Relaxed structures: P42/nmc ZrO2(100) on R-3c Ga2O3(01-12)

3 cells of ZrO2(100) on 2 of Ga2O3(01-12), with [001] along [2-1-10]; the film is strained by −1.4% and −4.2% in the plane and +1.7% along its normal. The learned potential PET-MAD placed the film on the substrate, for up to three pairs of terminations. DFT then relaxed up to 6 Å on each side of the interface, with the rest of the substrate held and the rest of the film rigid, and the same atoms of each slab alone.

The interface (40 Ga, 126 O and 33 Zr atoms), relaxed in r2SCAN+rVV10:
199
Lattice="4.9855 0 0 0 10.6395 0 0 0 50.4" pbc="T T F"
O 1.763 0.865 6.644
O 0.734 3.525 6.644
O 1.763 6.185 6.644
O 0.734 8.844 6.644
Ga 2.32 2.64 7.069
Ga 0.178 5.299 7.069
Ga 2.32 7.96 7.069
Ga 0.178 10.618 7.069
O 4.029 1.434 7.633
O 3.454 4.095 7.632
O 4.029 6.754 7.633
O 3.454 9.415 7.632
Ga 2.539 0.275 8.445
Ga 4.943 2.933 8.444
Ga 2.539 5.594 8.445
Ga 4.943 8.253 8.444
O 1.713 2.186 8.876
O 0.785 4.846 8.875
O 1.713 7.506 8.876
O 0.785 10.166 8.875
O 3.261 0.429 10.229
O 4.22 3.087 10.229
O 3.261 5.749 10.229
O 4.22 8.406 10.229
Ga 2.491 2.326 10.601
Ga 0.003 4.985 10.599
Ga 2.491 7.646 10.601
Ga 0.003 10.305 10.599
O 0.98 1.133 11.358
O 1.513 3.793 11.358
O 0.98 6.453 11.358
O 1.513 9.113 11.358
Ga 0 2.605 12.122
Ga 2.493 5.265 12.122
Ga 0 7.925 12.122
Ga 2.493 10.585 12.122
O 3.249 1.842 12.459
O 4.229 4.502 12.459
O 3.249 7.162 12.459
O 4.229 9.821 12.459
O 1.736 0.101 13.887
O 0.756 2.76 13.887
O 1.736 5.42 13.887
O 0.756 8.08 13.887
Ga 2.493 1.997 14.224
Ga 0 4.657 14.224
Ga 2.493 7.317 14.224
Ga 0 9.977 14.224
O 4.005 0.809 14.989
O 3.473 3.469 14.989
O 4.005 6.129 14.989
O 3.473 8.789 14.989
Ga 0 2.281 15.753
Ga 2.493 4.941 15.753
Ga 0 7.601 15.753
Ga 2.493 10.261 15.753
O 1.736 1.518 16.09
O 0.756 4.178 16.09
O 1.736 6.838 16.09
O 0.756 9.498 16.09
O 4.229 2.437 17.518
O 3.249 5.097 17.518
O 4.229 7.756 17.518
O 3.249 10.416 17.518
Ga 2.493 1.674 17.855
Ga 0 4.333 17.855
Ga 2.493 6.993 17.855
Ga 0 9.653 17.855
O 0.972 0.497 18.582
O 1.519 3.153 18.614
O 0.975 5.795 18.628
O 1.508 8.452 18.586
Ga 2.504 9.927 19.289
Ga 0.006 1.968 19.38
Ga 2.502 4.606 19.409
Ga 4.968 7.245 19.382
O 3.257 1.21 19.726
O 4.215 9.154 19.689
O 4.232 3.854 19.778
O 3.232 6.497 19.762
O 1.714 10.045 20.963
O 0.77 2.094 21.114
O 0.725 7.43 21.144
O 1.747 4.733 21.185
Ga 0.033 9.3 21.407
Ga 2.515 1.441 21.481
Ga 2.415 6.591 21.533
Ga 0.031 3.967 21.583
O 4.039 0.094 22.183
O 3.453 8.093 22.254
O 3.554 2.779 22.388
O 3.995 5.448 22.403
Ga 2.463 9.622 22.629
Ga 0.051 1.514 23.04
Ga 2.56 4.317 23.147
Ga 4.883 7.098 23.13
O 1.803 0.686 23.184
O 0.819 8.968 23.339
O 0.918 3.286 23.385
O 1.598 6.186 23.356
O 4.935 1.19 24.951
O 2.658 4.381 25.039
O 4.578 7.211 24.986
Zr 1.281 10.043 25.297
Zr 1.277 2.817 25.5
Zr 1.349 6.19 25.466
O 2.196 8.176 25.489
O 2.429 1.023 25.629
O 0.192 4.538 25.689
O 4.852 9.784 26.703
Zr 3.682 8.016 26.919
Zr 3.761 0.965 27.14
O 2.566 6.12 27.138
O 0.068 2.585 27.243
O 2.545 2.93 27.237
Zr 3.964 4.53 27.302
O 0.086 6.481 27.348
O 2.417 9.848 27.278
O 0.365 0.875 29.02
O 2.891 1.051 29.03
O 0.329 4.5 28.965
Zr 1.451 6.341 29.049
O 2.935 7.965 28.952
Zr 1.457 2.721 29.056
O 2.83 4.54 29.144
Zr 1.489 9.811 29.118
O 0.42 8.139 29.177
Zr 3.959 0.972 30.88
O 0.039 2.746 30.881
O 2.514 2.746 30.88
Zr 3.959 4.519 30.88
O 0.039 6.292 30.881
O 2.514 6.292 30.88
Zr 3.959 8.065 30.88
O 0.039 9.839 30.881
O 2.514 9.839 30.88
O 0.414 0.967 32.709
O 2.924 0.965 32.709
Zr 1.481 2.74 32.709
O 0.414 4.513 32.709
O 2.924 4.511 32.709
Zr 1.481 6.287 32.709
O 0.414 8.06 32.709
O 2.924 8.058 32.709
Zr 1.481 9.833 32.709
Zr 3.959 0.972 34.536
O 0.039 2.746 34.537
O 2.514 2.746 34.536
Zr 3.959 4.519 34.536
O 0.039 6.292 34.537
O 2.514 6.292 34.536
Zr 3.959 8.065 34.536
O 0.039 9.839 34.537
O 2.514 9.839 34.536
O 0.414 0.967 36.364
O 2.924 0.965 36.365
Zr 1.481 2.74 36.364
O 0.414 4.513 36.364
O 2.924 4.511 36.365
Zr 1.481 6.287 36.364
O 0.414 8.06 36.364
O 2.924 8.058 36.365
Zr 1.481 9.833 36.364
Zr 3.959 0.972 38.192
O 0.039 2.746 38.193
O 2.514 2.746 38.192
Zr 3.959 4.519 38.192
O 0.039 6.292 38.193
O 2.514 6.292 38.192
Zr 3.959 8.065 38.192
O 0.039 9.839 38.193
O 2.514 9.839 38.192
Zr 1.444 2.744 39.93
Zr 1.444 6.29 39.93
Zr 1.444 9.837 39.93
O 0.436 0.971 39.957
O 2.942 0.973 40.044
O 0.436 4.518 39.957
O 2.942 4.52 40.044
O 0.436 8.064 39.957
O 2.942 8.066 40.044
O 2.402 2.745 41.842
O 2.402 6.291 41.842
O 2.402 9.838 41.842
O 4.895 2.744 41.869
O 4.895 6.291 41.869
O 4.895 9.837 41.869
Zr 3.721 0.971 42.067
Zr 3.721 4.517 42.067
Zr 3.721 8.064 42.067
Zr 1.202 2.745 43.455
Zr 1.202 6.292 43.455
Zr 1.202 9.838 43.455
O 2.491 0.973 43.704
O 2.491 4.519 43.704
O 2.491 8.066 43.704
O 0.073 0.971 43.766
O 0.073 4.517 43.766
O 0.073 8.064 43.766

The strained slab of P42/nmc ZrO2(100) alone (66 O and 33 Zr atoms), relaxed in r2SCAN+rVV10:
99
Lattice="4.9855 0 0 0 10.6395 0 0 0 32" pbc="T T F"
O 0.06 0.973 6.78
O 2.485 0.973 6.833
O 0.06 4.52 6.78
O 2.485 4.52 6.833
O 0.06 8.066 6.78
O 2.485 8.066 6.833
Zr 1.201 2.746 7.074
Zr 1.201 6.293 7.074
Zr 1.201 9.839 7.074
Zr 3.723 0.973 8.468
Zr 3.723 4.52 8.468
Zr 3.723 8.066 8.468
O 2.412 2.746 8.683
O 4.905 2.746 8.673
O 2.412 6.293 8.683
O 4.905 6.293 8.673
O 2.412 9.839 8.683
O 4.905 9.839 8.673
O 2.93 0.973 10.489
O 2.93 4.52 10.489
O 2.93 8.066 10.489
O 0.42 0.973 10.572
Zr 1.438 2.746 10.592
O 0.42 4.52 10.572
Zr 1.438 6.293 10.592
O 0.42 8.066 10.572
Zr 1.438 9.839 10.592
Zr 3.952 0.973 12.343
O 0.032 2.747 12.345
O 2.507 2.747 12.343
Zr 3.952 4.52 12.343
O 0.032 6.293 12.345
O 2.507 6.293 12.343
Zr 3.952 8.066 12.343
O 0.032 9.84 12.345
O 2.507 9.84 12.343
O 0.406 0.968 14.172
O 2.917 0.966 14.172
Zr 1.474 2.741 14.171
O 0.406 4.514 14.172
O 2.917 4.513 14.172
Zr 1.474 6.288 14.171
O 0.406 8.061 14.172
O 2.917 8.059 14.172
Zr 1.474 9.835 14.171
Zr 3.952 0.973 15.999
O 0.032 2.747 16
O 2.507 2.747 15.999
Zr 3.952 4.52 15.999
O 0.032 6.293 16
O 2.507 6.293 15.999
Zr 3.952 8.066 15.999
O 0.032 9.84 16
O 2.507 9.84 15.999
O 0.406 0.968 17.827
O 2.917 0.966 17.828
Zr 1.474 2.741 17.827
O 0.406 4.514 17.827
O 2.917 4.513 17.828
Zr 1.474 6.288 17.827
O 0.406 8.061 17.827
O 2.917 8.059 17.828
Zr 1.474 9.835 17.827
Zr 3.952 0.973 19.655
O 0.032 2.747 19.656
O 2.507 2.747 19.655
Zr 3.952 4.52 19.655
O 0.032 6.293 19.656
O 2.507 6.293 19.655
Zr 3.952 8.066 19.655
O 0.032 9.84 19.656
O 2.507 9.84 19.655
O 0.428 0.972 21.42
Zr 1.437 2.745 21.393
O 0.428 4.519 21.42
Zr 1.437 6.291 21.393
O 0.428 8.065 21.42
Zr 1.437 9.838 21.393
O 2.934 0.974 21.507
O 2.934 4.521 21.507
O 2.934 8.067 21.507
O 2.394 2.746 23.305
O 4.888 2.745 23.332
O 2.394 6.292 23.305
O 4.888 6.292 23.332
O 2.394 9.839 23.305
O 4.888 9.838 23.332
Zr 3.714 0.972 23.53
Zr 3.714 4.519 23.53
Zr 3.714 8.065 23.53
Zr 1.194 2.746 24.918
Zr 1.194 6.293 24.918
Zr 1.194 9.839 24.918
O 0.066 0.972 25.229
O 2.484 0.974 25.167
O 0.066 4.519 25.229
O 2.484 4.52 25.167
O 0.066 8.065 25.229
O 2.484 8.067 25.167
